Relaxed structures from a DFT study of atomic C adsorbed on Ni/Si-terminated NiSi(111)

They can include metastable forms and reference structures, such as a clean host or a free molecule. Learned potentials proposed many of the starting structures, and made any amorphous part.

A slab (CNi42Si48), relaxed in rev-vdW-DF2 with the first 51 atoms held:
91
Lattice="12.2077 0 0 -3.6401 9.4845 0 0 0 22.5" pbc="T T F"
Si 10.925 0.632 6
Si 5.643 3.794 6
Si 0.36 6.955 6
Ni 10.224 2.833 6.214
Ni 4.942 5.995 6.214
Ni -0.341 9.156 6.214
Si 5.426 0.475 6.349
Si 0.144 3.637 6.349
Si 7.069 6.798 6.349
Si 1.746 1.488 6.425
Si 8.671 4.65 6.425
Si 3.389 7.811 6.425
Ni 3.874 2.291 6.56
Ni -1.409 5.453 6.56
Ni 5.516 8.614 6.56
Si 8.455 1.331 6.774
Si 3.172 4.492 6.774
Si -2.11 7.654 6.774
Ni 6.365 2.25 7.511
Ni 1.083 5.412 7.511
Ni 8.008 8.573 7.511
Ni -0.119 1.743 7.78
Ni 6.806 4.905 7.78
Ni 1.523 8.066 7.78
Si 9.998 2.662 8.517
Si 4.716 5.824 8.517
Si -0.567 8.985 8.517
Ni 2.372 1.702 8.731
Ni 9.297 4.863 8.731
Ni 4.015 8.025 8.731
Si 6.102 0.357 8.942
Si 4.499 2.505 8.866
Si 0.82 3.518 8.942
Si -0.783 5.667 8.866
Si 7.745 6.68 8.942
Si 6.142 8.828 8.866
Ni 8.229 1.16 9.077
Ni 2.947 4.321 9.077
Ni -2.336 7.483 9.077
Si 0.603 0.2 9.291
Si 7.528 3.361 9.291
Si 2.246 6.522 9.291
Ni 10.721 1.119 10.028
Ni 5.438 4.28 10.028
Ni 0.156 7.441 10.028
Ni 4.236 0.612 10.297
Ni -1.046 3.773 10.297
Ni 5.879 6.934 10.297
Si 2.147 1.531 11.033
Si 9.072 4.692 11.033
Si 3.789 7.854 11.033
Ni 6.722 0.568 11.249
Ni 1.443 3.714 11.246
Ni 8.362 6.88 11.232
Si 8.863 1.326 11.425
Si 3.587 4.482 11.419
Si -0.096 5.522 11.443
Si -1.728 7.634 11.396
Si 5.194 2.378 11.457
Si 6.828 8.689 11.491
Ni 0.381 0.011 11.588
Ni 7.317 3.16 11.597
Ni 2.067 6.312 11.58
Si -0.339 2.229 11.78
Si 6.64 5.389 11.793
Si 1.349 8.543 11.769
Ni -0.804 9.425 12.412
Ni 4.534 6.261 12.522
Ni 9.757 3.126 12.556
Ni 3.329 2.548 12.806
Ni -1.914 5.805 12.911
Ni 4.969 8.875 12.868
Si 1.291 3.293 13.63
Si 6.669 0.336 13.71
Ni 0.559 5.555 13.662
Si 8.28 6.583 13.676
Ni 7.432 8.809 13.743
Ni 5.683 2.393 13.775
Si -0.635 7.491 13.905
Ni 1.687 7.948 13.883
Si 0.911 0.254 13.992
Si 9.481 1.192 14.044
Ni -0.577 1.887 13.979
Si 7.838 3.083 13.981
Si 4.34 4.262 14.011
Ni 6.5 4.941 13.973
Si 2.706 5.935 14.03
Si 4.162 0.671 14.135
Si -1.071 4.074 14.231
Si 5.931 7.145 14.214
C -1.05 9.187 14.528

A slab (CNi42Si48), relaxed in rev-vdW-DF2 with the first 51 atoms held:
91
Lattice="12.2077 0 0 -3.6401 9.4845 0 0 0 22.5" pbc="T T F"
Si 10.925 0.632 6
Si 5.643 3.794 6
Si 0.36 6.955 6
Ni 10.224 2.833 6.214
Ni 4.942 5.995 6.214
Ni -0.341 9.156 6.214
Si 5.426 0.475 6.349
Si 0.144 3.637 6.349
Si 7.069 6.798 6.349
Si 1.746 1.488 6.425
Si 8.671 4.65 6.425
Si 3.389 7.811 6.425
Ni 3.874 2.291 6.56
Ni -1.409 5.453 6.56
Ni 5.516 8.614 6.56
Si 8.455 1.331 6.774
Si 3.172 4.492 6.774
Si -2.11 7.654 6.774
Ni 6.365 2.25 7.511
Ni 1.083 5.412 7.511
Ni 8.008 8.573 7.511
Ni -0.119 1.743 7.78
Ni 6.806 4.905 7.78
Ni 1.523 8.066 7.78
Si 9.998 2.662 8.517
Si 4.716 5.824 8.517
Si -0.567 8.985 8.517
Ni 2.372 1.702 8.731
Ni 9.297 4.863 8.731
Ni 4.015 8.025 8.731
Si 6.102 0.357 8.942
Si 4.499 2.505 8.866
Si 0.82 3.518 8.942
Si -0.783 5.667 8.866
Si 7.745 6.68 8.942
Si 6.142 8.828 8.866
Ni 8.229 1.16 9.077
Ni 2.947 4.321 9.077
Ni -2.336 7.483 9.077
Si 0.603 0.2 9.291
Si 7.528 3.361 9.291
Si 2.246 6.522 9.291
Ni 10.721 1.119 10.028
Ni 5.438 4.28 10.028
Ni 0.156 7.441 10.028
Ni 4.236 0.612 10.297
Ni -1.046 3.773 10.297
Ni 5.879 6.934 10.297
Si 2.147 1.531 11.033
Si 9.072 4.692 11.033
Si 3.789 7.854 11.033
Ni 6.739 0.56 11.229
Ni 1.44 3.712 11.238
Ni 8.352 6.875 11.286
Si 8.874 1.338 11.438
Si 3.575 4.493 11.413
Si -1.705 7.675 11.412
Si 5.193 2.363 11.493
Si -0.093 5.527 11.467
Si 6.812 8.696 11.479
Ni 7.326 3.168 11.589
Ni 2.017 6.326 11.585
Ni -3.257 9.481 11.572
Si -0.313 2.22 11.806
Si 6.578 5.372 11.808
Si 1.337 8.553 11.786
Ni 9.797 3.15 12.517
Ni 4.447 6.296 12.541
Ni -0.779 9.472 12.544
Ni -1.977 5.743 12.772
Ni 3.314 2.595 12.854
Ni 4.968 8.918 12.881
Si 6.567 0.221 13.621
Si 1.256 3.435 13.623
Ni 5.779 2.517 13.737
Ni 0.382 5.638 13.738
Si 8.205 6.425 13.662
Ni 7.431 8.747 13.707
Si 0.959 0.117 13.906
Si 2.537 6.325 13.945
Si 9.504 1.24 14.035
Ni -0.528 1.923 14.021
Si 7.946 3.194 14.024
Ni 6.304 4.993 13.984
Si -1.049 7.586 14.007
Ni 1.153 8.166 13.975
Si 4.144 4.372 14.059
Si 4.241 0.899 14.234
C 9.169 4.653 14.177
Si 5.816 7.194 14.244
Si -1.227 4.129 14.458
